Relaxed point defects in Ti2SnO6 (P-31m)

Each is one defect in a periodic cell, named by the atoms that it adds and removes. Nearby atoms may have rearranged, and its site needn't be the most stable one. Unless it was free, the lattice is the bulk crystal's, which may come from another functional.

Sb in place of one Sn atom (O120SbSn19Ti40, atomic moments summing to 0.9 μB), relaxed in r2SCAN:
180
Lattice="-5.0123 8.6816 -8.8974 10.0247 0 -8.8974 -12.5308 -4.3408 -4.4487" pbc="T T T"
O -5.836 4.341 -21.168
Sb -7.518 4.342 -20.02
O -6.677 2.882 -18.873
O -9.202 4.34 -18.873
O -4.229 4.341 -18.855
O -1.643 5.835 -18.847
O 0.865 7.195 -18.84
Ti -5.007 2.895 -17.79
Ti -5.004 5.783 -17.794
Ti 0.001 5.787 -17.79
Ti 2.5 7.238 -17.795
O -3.291 0 -16.745
O -5.876 1.495 -16.75
O -8.376 2.854 -16.747
O -3.371 2.852 -16.748
O -10.805 4.341 -16.75
O -5.804 4.341 -16.749
O -0.786 4.34 -16.742
O -3.371 5.827 -16.748
O 1.65 5.835 -16.742
O -0.864 7.188 -16.741
O 4.171 7.224 -16.715
Sn -5.012 0.001 -15.571
Sn -12.53 4.342 -15.57
Sn -7.517 4.342 -15.569
Sn -2.506 4.339 -15.569
Sn 2.505 4.339 -15.57
O -4.149 -1.495 -14.393
O -6.734 0 -14.398
O -1.72 -0.003 -14.396
O -9.165 1.489 -14.398
O -4.151 1.491 -14.397
O 0.861 1.491 -14.397
O -11.67 2.85 -14.398
O -6.656 2.85 -14.399
O -1.646 2.848 -14.399
O 3.369 2.849 -14.396
O -14.257 4.341 -14.392
O -9.239 4.341 -14.399
O -4.227 4.341 -14.397
O 0.783 4.342 -14.396
O -6.657 5.832 -14.397
O -1.646 5.832 -14.397
O 3.367 5.833 -14.403
O -4.152 7.19 -14.398
O 0.865 7.192 -14.398
Ti -2.501 -1.442 -13.35
Ti -7.517 -1.445 -13.342
Ti -12.53 1.45 -13.343
Ti -7.519 1.447 -13.348
Ti -2.507 1.449 -13.344
Ti 2.508 1.446 -13.346
Ti -10.024 2.893 -13.347
Ti -5.014 2.894 -13.347
Ti -0.001 2.894 -13.344
Ti 5.013 2.893 -13.348
Ti -10.024 5.786 -13.347
Ti -5.011 5.788 -13.345
Ti -0.001 5.79 -13.349
Ti 5.005 5.783 -13.343
Ti -2.506 7.236 -13.345
Ti 2.505 7.227 -13.339
O -3.348 -2.883 -12.27
O -5.869 -1.492 -12.296
O -0.861 -1.494 -12.289
O -8.302 0.001 -12.295
O -3.292 -0.004 -12.295
O 1.723 -0.002 -12.295
O -10.887 1.493 -12.294
O -5.873 1.491 -12.297
O -0.864 1.492 -12.294
O 4.152 1.492 -12.293
O -3.369 2.849 -12.293
O 1.645 2.85 -12.294
O -13.396 2.855 -12.295
O -8.379 2.851 -12.296
O 6.657 2.85 -12.295
O -10.81 4.341 -12.297
O -5.797 4.341 -12.294
O -0.785 4.342 -12.294
O 4.226 4.345 -12.297
O -8.38 5.832 -12.293
O -3.368 5.832 -12.294
O 1.649 5.833 -12.296
O -5.873 7.19 -12.294
O -0.861 7.192 -12.295
Sn -10.024 0.001 -11.122
Sn -5.011 0.002 -11.122
Sn 0 0 -11.122
Sn 5.01 -0.001 -11.123
Sn -12.53 4.343 -11.121
Sn -7.517 4.343 -11.119
Sn -2.506 4.339 -11.124
Sn 2.504 4.338 -11.12
O -6.654 -2.855 -9.951
O -1.664 -2.883 -9.977
O -9.163 -1.493 -9.951
O -4.15 -1.494 -9.959
O -11.747 -0.001 -9.95
O -14.18 1.492 -9.95
O 3.369 2.849 -9.95
O 0.856 -1.494 -9.95
O -6.734 0 -9.949
O -1.722 -0.005 -9.95
O 3.292 0 -9.949
O -9.164 1.49 -9.948
O -4.151 1.494 -9.95
O 0.861 1.492 -9.947
O 5.877 1.487 -9.945
O -11.669 2.849 -9.95
O -1.646 2.85 -9.949
O -6.656 2.851 -9.947
O -9.239 4.342 -9.946
O -4.224 4.345 -9.943
O 0.783 4.343 -9.949
O -6.654 5.837 -9.942
O -1.651 5.833 -9.945
O -4.154 7.196 -9.946
Ti -5.013 -2.887 -8.896
Ti -7.52 -1.45 -8.902
Ti -2.514 -1.443 -8.893
Ti 2.505 -1.445 -8.901
Ti -12.532 1.444 -8.903
Ti -7.52 1.446 -8.899
Ti -2.504 1.447 -8.902
Ti 2.507 1.449 -8.897
Ti 7.512 1.445 -8.905
Ti -10.026 2.893 -8.897
Ti -5.015 2.892 -8.89
Ti 0.002 2.895 -8.896
Ti -5.005 5.782 -8.902
Ti -2.507 7.226 -8.901
O -3.365 -2.855 -7.85
O -5.868 -1.493 -7.851
O -0.865 -1.497 -7.852
O -3.295 -0.006 -7.851
O -8.379 -2.85 -7.847
O -10.884 -1.489 -7.848
O -8.302 -0.002 -7.846
O 1.72 -0.001 -7.848
O 6.736 0 -7.839
O -10.888 1.491 -7.845
O -5.873 1.491 -7.844
O -0.863 1.49 -7.847
O 4.151 1.492 -7.845
O -8.38 2.848 -7.846
O -3.368 2.847 -7.844
O 1.647 2.852 -7.847
O -5.797 4.345 -7.844
O -0.784 4.342 -7.846
O -3.367 5.835 -7.836
Sn -10.023 0.004 -6.675
Sn -5.014 -0.001 -6.671
Sn -0.003 -0.004 -6.676
Sn 5.011 -0.002 -6.674
Sn -2.507 4.34 -6.673
O -11.674 -2.854 -5.499
O -6.657 -2.85 -5.5
O -9.168 -1.492 -5.499
O -4.151 -1.491 -5.5
O -6.734 -0.002 -5.5
O -1.721 -0.001 -5.5
O 3.291 0 -5.499
O -4.15 1.49 -5.5
O 0.86 1.488 -5.5
O -1.645 2.85 -5.499
O -4.227 4.345 -5.5
Ti -10.026 -2.887 -4.458
Ti -7.519 -1.449 -4.444
Ti -2.507 -1.446 -4.447
Ti -2.505 1.448 -4.448
Ti 2.505 1.447 -4.45
Ti 0 2.893 -4.449
O -8.385 -2.852 -3.398
O -5.873 -1.493 -3.397
O -3.292 0 -3.397
O 1.721 0 -3.397
O -0.862 1.491 -3.396
Sn -0.001 -0.001 -2.226
O -1.715 -0.001 -1.047

Bi in place of one Ti atom (BiO48Sn8Ti15, charge +1), loosely relaxed in r2SCAN:
72
Lattice="-10.0247 0 0 -5.0123 8.6816 0 -2.5062 4.3408 -8.8974" pbc="T T T"
O -10.801 4.343 -7.855
O -5.871 7.184 -7.857
O -10.886 10.172 -7.859
O -5.815 4.316 -7.843
O -8.345 5.826 -7.842
O -3.433 5.752 -7.795
O -10.78 7.166 -7.792
O -8.288 8.689 -7.841
O -13.344 8.781 -7.791
O -5.88 10.178 -7.844
O -8.375 11.518 -7.844
O -13.4 11.562 -7.844
Sn -12.509 4.308 -6.645
Sn -7.519 4.336 -6.635
Sn -10.005 8.709 -6.645
Sn -5.047 8.684 -6.646
O -11.659 2.833 -5.493
O -6.656 2.842 -5.499
O -9.249 4.34 -5.501
O -4.226 4.333 -5.501
O -11.67 5.827 -5.502
O -6.651 5.836 -5.508
O -14.177 7.194 -5.506
O -9.161 7.194 -5.491
O -11.742 8.682 -5.503
O -6.75 8.681 -5.497
O -14.18 10.176 -5.495
O -9.152 10.183 -5.497
Ti -5.012 2.892 -4.451
Ti -5.005 5.785 -4.477
Ti -12.523 7.239 -4.464
Ti -12.539 10.12 -4.452
Ti -10.015 2.894 -4.438
Ti -10.024 5.785 -4.45
Ti -7.525 7.228 -4.45
Ti -7.514 10.131 -4.425
O -8.375 2.849 -3.399
O -3.371 2.851 -3.401
O -10.811 4.339 -3.4
O -5.779 4.341 -3.405
O -13.398 5.845 -3.408
O -8.372 5.826 -3.41
O -10.888 7.179 -3.401
O -5.879 7.173 -3.405
O -13.311 8.673 -3.408
O -8.294 8.681 -3.393
O -15.892 10.165 -3.395
O -10.888 10.173 -3.403
Sn -7.482 4.338 -2.256
Sn -12.546 4.371 -2.256
Sn -5.023 8.645 -2.256
Sn -10.027 8.679 -2.267
O -9.092 1.415 -1.11
O -4.181 1.486 -1.059
O -1.745 2.829 -1.107
O -4.235 4.349 -1.059
O -9.207 4.443 -1.11
O -6.643 5.838 -1.06
O -9.151 7.222 -1.059
O -4.149 7.179 -1.056
O -11.723 8.658 -1.059
O -6.656 2.845 -1.042
O -11.663 5.834 -1.046
O -6.736 8.684 -1.046
Ti -7.406 1.373 -0.004
Ti -2.619 1.376 -0.001
Bi -10.019 2.898 -0.002
Ti -5.009 2.935 -0.002
Ti -5.017 5.774 -0.003
Ti -10.024 5.924 -0.002
Ti -12.577 7.205 -0.004
Ti -7.47 7.21 -0.001

Bi in place of one Ti atom (BiO48Sn8Ti15, charge -1), loosely relaxed in r2SCAN:
72
Lattice="-10.0247 0 0 -5.0123 8.6816 0 -2.5062 4.3408 -8.8974" pbc="T T T"
O -5.839 4.296 -7.85
O -8.318 5.814 -7.852
O -10.808 4.326 -7.837
O -5.88 7.203 -7.839
O -8.264 8.689 -7.835
O -10.868 10.173 -7.841
O -5.898 10.2 -7.834
O -8.386 11.493 -7.833
O -13.408 11.591 -7.85
O -3.547 5.627 -7.75
O -10.618 7.124 -7.745
O -13.392 8.944 -7.744
Sn -7.523 4.336 -6.671
Sn -2.5 4.278 -6.658
Sn -9.973 8.707 -6.662
Sn -5.059 8.717 -6.659
O -11.662 2.838 -5.472
O -6.671 2.843 -5.495
O -9.243 4.34 -5.487
O -4.236 4.314 -5.484
O -11.667 5.814 -5.513
O -6.649 5.834 -5.514
O -14.176 7.198 -5.526
O -9.146 7.2 -5.468
O -11.732 8.681 -5.515
O -6.743 8.695 -5.485
O -14.195 10.192 -5.458
O -9.15 10.174 -5.487
Ti -5.032 2.879 -4.451
Ti -10.016 5.79 -4.45
Ti -5.001 5.781 -4.504
Ti -12.513 7.234 -4.49
Ti -7.515 7.233 -4.451
Ti -12.548 10.116 -4.451
Ti -10.014 2.906 -4.411
Ti -7.516 10.137 -4.398
O -8.37 2.858 -3.386
O -3.393 2.852 -3.418
O -10.821 4.348 -3.388
O -5.785 4.347 -3.415
O -8.359 5.838 -3.434
O -3.372 5.841 -3.429
O -10.886 7.184 -3.414
O -5.863 7.172 -3.417
O -13.305 8.651 -3.443
O -8.294 8.683 -3.388
O -15.889 10.165 -3.375
O -10.895 10.16 -3.406
Sn -7.468 4.368 -2.24
Sn -2.556 4.373 -2.244
Sn -5.003 8.619 -2.243
Sn -10.028 8.675 -2.23
O -8.973 1.289 -1.158
O -1.912 2.792 -1.153
O -9.16 4.604 -1.157
O -4.21 1.473 -1.052
O -6.647 2.861 -1.06
O -4.263 4.351 -1.069
O -11.681 5.835 -1.064
O -6.629 5.859 -1.067
O -4.139 7.152 -1.067
O -11.701 8.634 -1.052
O -6.725 8.666 -1.064
O -9.146 7.25 -1.048
Ti -7.464 1.409 -0.001
Ti -2.558 1.413 -0.002
Bi -10.022 2.895 -0.005
Ti -5.007 2.895 -0.003
Ti -5.014 5.78 -0.002
Ti -10.023 5.853 -0.001
Ti -12.538 7.226 -0.004
Ti -7.506 7.233 -0.001

Bi in place of one Ti atom (BiO48Sn8Ti15, atomic moments summing to 0.9 μB), loosely relaxed in r2SCAN:
72
Lattice="-10.0247 0 0 -5.0123 8.6816 0 -2.5062 4.3408 -8.8974" pbc="T T T"
O -10.877 10.173 -7.85
O -13.401 11.572 -7.85
O -10.805 4.334 -7.847
O -5.827 4.307 -7.849
O -3.491 5.685 -7.77
O -8.336 5.818 -7.849
O -10.694 7.147 -7.763
O -5.875 7.193 -7.848
O -8.274 8.688 -7.838
O -13.372 8.864 -7.763
O -5.89 10.19 -7.839
O -8.382 11.505 -7.838
Sn -7.522 4.336 -6.656
Sn -9.99 8.707 -6.655
Sn -2.493 4.294 -6.649
Sn -5.052 8.7 -6.649
O -11.661 2.835 -5.484
O -6.664 2.844 -5.498
O -9.245 4.339 -5.495
O -4.232 4.322 -5.492
O -11.668 5.82 -5.507
O -6.65 5.834 -5.512
O -14.176 7.196 -5.516
O -9.152 7.197 -5.478
O -11.736 8.682 -5.508
O -6.747 8.689 -5.492
O -14.188 10.186 -5.475
O -9.151 10.178 -5.493
Ti -5.023 2.885 -4.451
Ti -10.02 5.787 -4.451
Ti -5.002 5.783 -4.492
Ti -12.517 7.236 -4.479
Ti -7.518 7.232 -4.451
Ti -12.546 10.117 -4.451
Ti -10.015 2.902 -4.422
Ti -7.514 10.135 -4.409
O -8.371 2.854 -3.394
O -3.383 2.851 -3.41
O -10.816 4.344 -3.394
O -5.783 4.345 -3.408
O -13.397 5.843 -3.418
O -8.365 5.834 -3.424
O -10.886 7.183 -3.407
O -5.871 7.172 -3.41
O -13.307 8.66 -3.426
O -8.295 8.682 -3.39
O -15.891 10.165 -3.386
O -10.891 10.166 -3.404
Sn -2.537 4.371 -2.252
Sn -5.013 8.634 -2.253
Sn -7.477 4.353 -2.247
Sn -10.028 8.677 -2.245
O -9.033 1.348 -1.139
O -4.193 1.478 -1.053
O -1.832 2.811 -1.133
O -6.65 2.852 -1.051
O -4.25 4.349 -1.064
O -9.18 4.525 -1.139
O -11.672 5.835 -1.055
O -6.636 5.85 -1.064
O -9.152 7.232 -1.053
O -4.143 7.164 -1.062
O -11.714 8.65 -1.052
O -6.73 8.675 -1.055
Ti -7.437 1.395 -0.002
Ti -2.588 1.395 -0.002
Bi -10.015 2.899 -0.002
Ti -5.007 2.917 -0.003
Ti -5.017 5.779 -0.002
Ti -10.024 5.883 -0.004
Ti -12.559 7.215 -0.004
Ti -7.489 7.222 -0.001

Sc in place of one Ti atom (O120ScSn20Ti39, charge -1), relaxed in r2SCAN:
180
Lattice="-5.0123 8.6816 -8.8974 10.0247 0 -8.8974 -12.5308 -4.3408 -4.4487" pbc="T T T"
O -5.786 4.325 -21.181
Sn -7.523 4.326 -20.023
O 0.856 7.177 -18.856
O -6.659 2.849 -18.847
O -9.241 4.334 -18.835
O -4.227 4.341 -18.846
O -1.647 5.83 -18.844
Ti -5.012 2.893 -17.797
Ti -5.012 5.79 -17.8
Ti 0.003 5.789 -17.797
Ti 2.503 7.242 -17.796
O -3.294 0 -16.743
O -5.874 1.49 -16.743
O -8.378 2.849 -16.743
O -3.366 2.851 -16.747
O -10.811 4.343 -16.74
O -5.798 4.34 -16.75
O -0.786 4.339 -16.749
O -3.368 5.827 -16.741
O 1.642 5.824 -16.746
O -0.863 7.185 -16.74
O 4.147 7.174 -16.742
Sn -5.026 0.004 -15.565
Sn -12.528 4.341 -15.564
Sn -7.517 4.343 -15.571
Sn -2.503 4.343 -15.567
Sn 2.502 4.341 -15.571
O -4.259 -1.51 -14.425
O -6.751 0.004 -14.399
O -1.684 0.106 -14.425
O -9.168 1.492 -14.4
O -4.16 1.51 -14.41
O 0.874 1.506 -14.399
O -11.667 2.846 -14.397
O -6.662 2.856 -14.398
O -1.639 2.884 -14.387
O 3.371 2.854 -14.401
O -14.226 4.32 -14.386
O -9.238 4.34 -14.401
O 0.79 4.348 -14.393
O -4.237 4.353 -14.41
O -6.657 5.839 -14.403
O -1.641 5.838 -14.399
O 3.366 5.832 -14.394
O -4.15 7.194 -14.4
O 0.862 7.194 -14.393
Ti -10.024 5.789 -13.35
Ti -5.01 5.787 -13.351
Ti -5 -2.888 -13.347
Sc -2.506 -1.444 -13.342
Ti -7.52 1.447 -13.348
Ti -2.505 1.438 -13.346
Ti 2.509 1.449 -13.347
Ti -15.033 2.901 -13.343
Ti -10.025 2.894 -13.348
Ti -5.006 2.894 -13.349
Ti -0.007 2.895 -13.342
Ti 5.012 2.892 -13.349
Ti 0.002 5.787 -13.342
Ti 5.01 5.787 -13.345
Ti -2.502 7.237 -13.347
Ti 2.503 7.234 -13.341
O -3.437 -2.934 -12.266
O -5.893 -1.491 -12.283
O -0.749 -1.509 -12.268
O -8.31 0.002 -12.297
O 1.742 0.005 -12.295
O -3.328 0.107 -12.266
O -10.884 1.49 -12.294
O -5.886 1.505 -12.295
O -0.85 1.51 -12.281
O 4.157 1.493 -12.296
O -13.387 2.835 -12.284
O -8.383 2.853 -12.295
O -3.372 2.885 -12.306
O 1.651 2.854 -12.295
O 6.654 2.855 -12.306
O -10.804 4.341 -12.298
O -5.8 4.35 -12.3
O 4.228 4.341 -12.295
O -0.775 4.353 -12.283
O -8.375 5.833 -12.3
O -3.367 5.839 -12.297
O 1.647 5.833 -12.288
O -5.87 7.195 -12.297
O -0.859 7.196 -12.296
Sn -10.024 0.001 -11.123
Sn -5.021 0.013 -11.127
Sn 0.018 0.004 -11.127
Sn 5.009 -0.002 -11.119
Sn -12.528 4.342 -11.129
Sn -7.516 4.342 -11.125
Sn -2.507 4.343 -11.125
Sn 2.506 4.338 -11.118
O -1.648 -2.853 -9.951
O -4.153 -1.487 -9.951
O -6.734 0.002 -9.951
O -9.161 1.492 -9.952
O -11.672 2.851 -9.955
O -9.241 4.339 -9.956
O -6.657 -2.851 -9.947
O -9.163 -1.488 -9.946
O 0.867 -1.49 -9.939
O -11.746 0 -9.948
O -1.716 0 -9.95
O 3.286 -0.003 -9.945
O -14.177 1.49 -9.946
O -4.156 1.494 -9.936
O 0.861 1.488 -9.945
O 5.842 1.477 -9.937
O 3.359 2.849 -9.943
O -6.657 2.85 -9.949
O -1.647 2.851 -9.944
O -4.227 4.336 -9.945
O 0.785 4.337 -9.943
O -6.658 5.825 -9.947
O -1.643 5.823 -9.945
O -4.146 7.173 -9.949
Ti -10.026 -2.893 -8.894
Ti -5.01 -2.896 -8.903
Ti -12.53 -1.447 -8.891
Ti -7.519 -1.448 -8.899
Ti -2.506 -1.447 -8.906
Ti 2.507 -1.45 -8.893
Ti -12.529 1.445 -8.896
Ti -7.519 1.45 -8.9
Ti -2.508 1.446 -8.9
Ti 2.51 1.448 -8.891
Ti -10.027 2.897 -8.905
Ti -5.011 2.896 -8.891
Ti 0 2.893 -8.894
Ti 5.019 2.886 -8.896
Ti -5.012 5.787 -8.896
Ti -0.001 5.788 -8.895
O -5.874 -1.489 -7.852
O 6.709 -0.02 -7.857
O -10.88 1.495 -7.859
O -8.379 -2.85 -7.848
O -3.367 -2.85 -7.849
O -10.883 -1.485 -7.845
O -0.862 -1.492 -7.849
O -8.304 0.003 -7.847
O -3.29 -0.002 -7.848
O 1.72 -0.001 -7.842
O -5.877 1.489 -7.846
O -0.862 1.489 -7.845
O 4.138 1.494 -7.833
O -8.382 2.849 -7.85
O -3.366 2.848 -7.841
O 1.641 2.848 -7.839
O -5.799 4.337 -7.841
O -0.783 4.337 -7.842
O -3.365 5.825 -7.846
Sn -10.016 0.014 -6.667
Sn -5.012 0 -6.675
Sn -0.001 -0.001 -6.674
Sn 5.013 -0.003 -6.677
Sn -2.507 4.341 -6.672
O -11.599 -2.932 -5.528
O -6.64 -2.845 -5.513
O -9.142 -1.49 -5.514
O -4.146 -1.489 -5.505
O -6.726 0.003 -5.5
O -1.72 0.003 -5.499
O 3.295 0.004 -5.502
O -4.148 1.491 -5.503
O 0.861 1.492 -5.498
O -1.643 2.851 -5.499
O -4.228 4.344 -5.5
Ti -10.035 -2.889 -4.45
Ti -7.523 -1.454 -4.453
Ti -2.505 -1.445 -4.449
Ti -2.505 1.451 -4.444
O -8.347 -2.862 -3.411
O -5.864 -1.489 -3.402
O -3.292 0.002 -3.4
O 1.725 -0.003 -3.407
O -0.857 1.489 -3.396
Sn 0.006 -0.013 -2.219
O -1.731 -0.017 -1.063

Sc in place of one Ti atom (O120ScSn20Ti39, charge +1), loosely relaxed in r2SCAN:
180
Lattice="-5.0123 8.6816 -8.8974 10.0247 0 -8.8974 -12.5308 -4.3408 -4.4487" pbc="T T T"
Sn -7.5 4.31 -20.022
O -6.648 2.848 -18.871
O -4.214 4.364 -18.866
O -9.239 4.337 -18.843
O -1.63 5.834 -18.844
O 0.879 7.204 -18.837
Ti -10.029 2.901 -17.801
Ti -4.996 2.93 -17.831
Ti -5.012 5.815 -17.821
Ti 0.01 5.794 -17.788
Ti 2.543 7.187 -17.842
O -5.906 1.571 -16.763
O -8.378 2.859 -16.759
O -3.357 2.881 -16.772
O -5.79 4.36 -16.765
O -3.376 5.86 -16.756
O 4.157 7.161 -16.755
O -3.313 0.012 -16.715
O -10.795 4.343 -16.743
O -0.784 4.353 -16.748
O 1.661 5.831 -16.749
O -0.857 7.191 -16.742
Sn -5.074 0.141 -15.619
Sn -12.5 4.329 -15.575
Sn -7.507 4.348 -15.583
Sn 2.511 4.341 -15.572
Sn -2.521 4.394 -15.602
O -1.665 0.07 -14.452
O -4.144 1.621 -14.503
O -1.615 2.896 -14.46
O -6.743 0.01 -14.396
O -9.16 1.5 -14.407
O 0.892 1.506 -14.388
O -11.657 2.837 -14.4
O -6.66 2.86 -14.394
O 3.392 2.863 -14.389
O -14.191 4.289 -14.394
O -9.225 4.341 -14.4
O 0.796 4.334 -14.393
O -4.221 4.358 -14.394
O -6.65 5.845 -14.405
O -1.64 5.836 -14.4
O 3.366 5.836 -14.411
O -4.15 7.192 -14.399
O 0.856 7.19 -14.394
O -4.237 -0.995 -13.927
Ti -2.458 1.543 -13.574
Ti 2.549 1.439 -13.357
Ti -7.534 1.458 -13.35
Ti -10.007 5.788 -13.351
Ti -5.009 5.797 -13.358
Ti 0.003 5.783 -13.352
Ti 4.996 5.805 -13.372
Sc -2.299 -1.559 -13.342
Ti -10.026 2.897 -13.349
Ti -5.016 2.917 -13.325
Ti 0.063 2.892 -13.302
Ti 5.032 2.91 -13.333
Ti -2.505 7.227 -13.327
Ti -5.065 -2.977 -13.118
O -3.761 -0.167 -12.768
O -0.679 -1.526 -12.251
O -8.308 0.003 -12.301
O 1.77 0.014 -12.302
O -10.876 1.484 -12.295
O -5.885 1.502 -12.3
O -0.908 1.479 -12.339
O 4.18 1.508 -12.283
O -13.376 2.827 -12.286
O -8.383 2.845 -12.29
O -3.35 2.799 -12.323
O 1.661 2.846 -12.282
O -15.781 4.314 -12.294
O -10.788 4.341 -12.297
O -5.796 4.35 -12.291
O -0.784 4.326 -12.305
O 4.238 4.357 -12.296
O -8.363 5.834 -12.295
O -3.364 5.82 -12.294
O 1.649 5.828 -12.3
O -5.869 7.191 -12.284
O -0.851 7.184 -12.298
O -3.393 -2.928 -12.24
O -5.977 -1.555 -12.19
O 6.688 2.885 -12.246
Sn -10.019 -0.005 -11.111
Sn -5.164 -0.009 -11.075
Sn 0.034 0.024 -11.139
Sn 5.039 0.018 -11.105
Sn -12.5 4.328 -11.12
Sn -7.525 4.327 -11.128
Sn -2.506 4.316 -11.14
Sn 2.517 4.355 -11.119
O -1.643 -2.85 -9.963
O -4.17 -1.471 -9.982
O -1.758 -0.002 -10.04
O -4.163 1.454 -9.999
O 0.868 1.497 -9.96
O -11.661 2.843 -9.953
O -1.639 2.843 -9.961
O 3.365 2.85 -9.953
O -4.225 4.315 -9.961
O -6.643 5.824 -9.964
O -6.677 -2.867 -9.924
O -9.173 -1.499 -9.931
O 0.881 -1.47 -9.948
O -11.749 -0.001 -9.932
O -6.817 -0.004 -9.931
O 3.308 0.01 -9.95
O 8.296 0.053 -9.906
O -14.178 1.487 -9.942
O -9.168 1.493 -9.936
O 5.932 1.508 -9.922
O -6.663 2.839 -9.949
O -9.232 4.346 -9.944
O 0.794 4.332 -9.95
O -1.635 5.801 -9.948
O -4.136 7.15 -9.943
Ti -5.011 -2.892 -8.905
Ti -7.539 -1.472 -8.861
Ti -12.527 -1.439 -8.868
Ti -2.507 -1.446 -8.931
Ti 2.519 -1.437 -8.918
Ti -12.529 1.449 -8.897
Ti -2.498 1.439 -8.931
Ti 2.505 1.446 -8.885
Ti -7.539 1.458 -8.872
Ti -10.031 2.901 -8.894
Ti -5.013 2.875 -8.91
Ti 0.005 2.895 -8.898
Ti 4.997 2.89 -8.921
Ti -4.984 5.761 -8.89
Ti 0.01 5.78 -8.896
Ti -2.493 7.198 -8.892
O -3.364 -2.839 -7.868
O -5.866 -1.482 -7.855
O -0.871 -1.465 -7.878
O -3.277 0.002 -7.866
O -10.881 1.498 -7.853
O -5.865 1.476 -7.856
O -0.866 1.469 -7.876
O 4.145 1.482 -7.85
O -3.366 2.83 -7.867
O -5.793 4.318 -7.856
O -8.39 -2.867 -7.83
O -10.881 -1.486 -7.836
O -8.295 0 -7.823
O 1.725 0.006 -7.846
O 6.714 -0.043 -7.786
O 1.643 2.845 -7.839
O -8.382 2.854 -7.834
O -0.777 4.324 -7.843
O -3.354 5.802 -7.843
Sn -9.988 0.007 -6.671
Sn -4.978 0.007 -6.68
Sn 0.001 0.001 -6.675
Sn -2.493 4.315 -6.668
Sn 4.964 -0.008 -6.643
O -11.547 -2.976 -5.545
O -6.624 -2.846 -5.512
O -9.115 -1.506 -5.504
O -4.127 -1.483 -5.505
O -6.697 0.009 -5.506
O -1.701 0.023 -5.472
O 3.266 0 -5.49
O -4.13 1.507 -5.481
O 0.836 1.491 -5.473
O -1.636 2.845 -5.483
O -4.208 4.346 -5.492
Ti -9.905 -2.959 -4.452
Ti -7.476 -1.435 -4.456
Ti -2.499 -1.444 -4.445
Ti 2.484 1.439 -4.43
Ti -2.491 1.452 -4.419
O -8.299 -2.871 -3.405
O -5.837 -1.479 -3.401
O -3.276 0.006 -3.386
O 1.718 -0.019 -3.4
O -0.872 1.533 -3.309
Sn 0.003 -0.03 -2.208

N in place of one O atom (NO47Sn8Ti16, charge +1), loosely relaxed in r2SCAN:
72
Lattice="-10.0247 0 0 -5.0123 8.6816 0 -2.5062 4.3408 -8.8974" pbc="T T T"
Ti -9.968 5.81 -8.863
Ti -12.514 7.222 -8.855
Ti -7.506 10.138 -8.856
Ti -14.968 11.544 -8.857
O -5.757 4.342 -7.879
O -8.298 5.866 -7.869
O -5.846 7.193 -7.865
O -10.855 10.169 -7.869
O -13.306 11.497 -7.865
O -13.38 5.823 -7.835
O -10.872 7.205 -7.832
O -13.292 8.669 -7.844
O -8.281 8.697 -7.843
O -15.884 10.157 -7.83
O -8.373 11.538 -7.834
N -10.435 4.345 -7.345
Sn -7.463 4.345 -6.754
Sn -10.03 8.692 -6.683
Sn -5.017 8.671 -6.683
Sn -12.526 4.337 -6.639
O -9.645 4.344 -6.11
O -1.706 2.795 -5.453
O -6.678 2.882 -5.511
O -4.229 4.344 -5.475
O -6.67 5.806 -5.514
O -11.738 5.886 -5.454
O -9.188 7.191 -5.513
O -4.184 7.2 -5.484
O -11.768 8.701 -5.495
O -6.754 8.661 -5.493
O -14.2 10.174 -5.511
O -9.195 10.166 -5.488
Ti -7.53 7.207 -4.478
Ti -12.602 7.283 -4.452
Ti -12.545 10.16 -4.483
Ti -10.122 2.806 -4.419
Ti -5.022 2.905 -4.428
Ti -5.027 5.776 -4.425
Ti -10.126 5.876 -4.427
Ti -7.59 10.08 -4.449
O -8.426 2.938 -3.499
O -8.424 5.724 -3.524
O -3.389 2.829 -3.383
O -10.823 4.344 -3.446
O -5.804 4.337 -3.388
O -3.393 5.864 -3.367
O -10.902 7.204 -3.389
O -5.899 7.179 -3.389
O -8.329 8.633 -3.397
O -13.335 8.73 -3.384
O -10.918 10.184 -3.397
O -5.881 10.156 -3.384
Sn -12.525 4.339 -2.228
Sn -7.527 4.345 -2.231
Sn -15.022 8.658 -2.194
Sn -10.032 8.703 -2.202
O -4.125 1.51 -1.071
O -11.632 2.849 -1.064
O -9.224 4.306 -1.066
O -4.208 4.377 -1.055
O -6.627 5.84 -1.07
O -9.138 7.174 -1.084
O -6.718 8.685 -1.066
O -6.643 2.863 -1.041
O -11.645 5.821 -1.04
O -11.735 8.679 -1.017
O -9.12 1.399 -0.938
O -14.13 7.289 -0.919
Ti -2.483 1.455 -0.024
Ti -4.978 2.923 -0.027
Ti -9.984 5.76 -0.025
Ti -7.496 7.233 -0.029
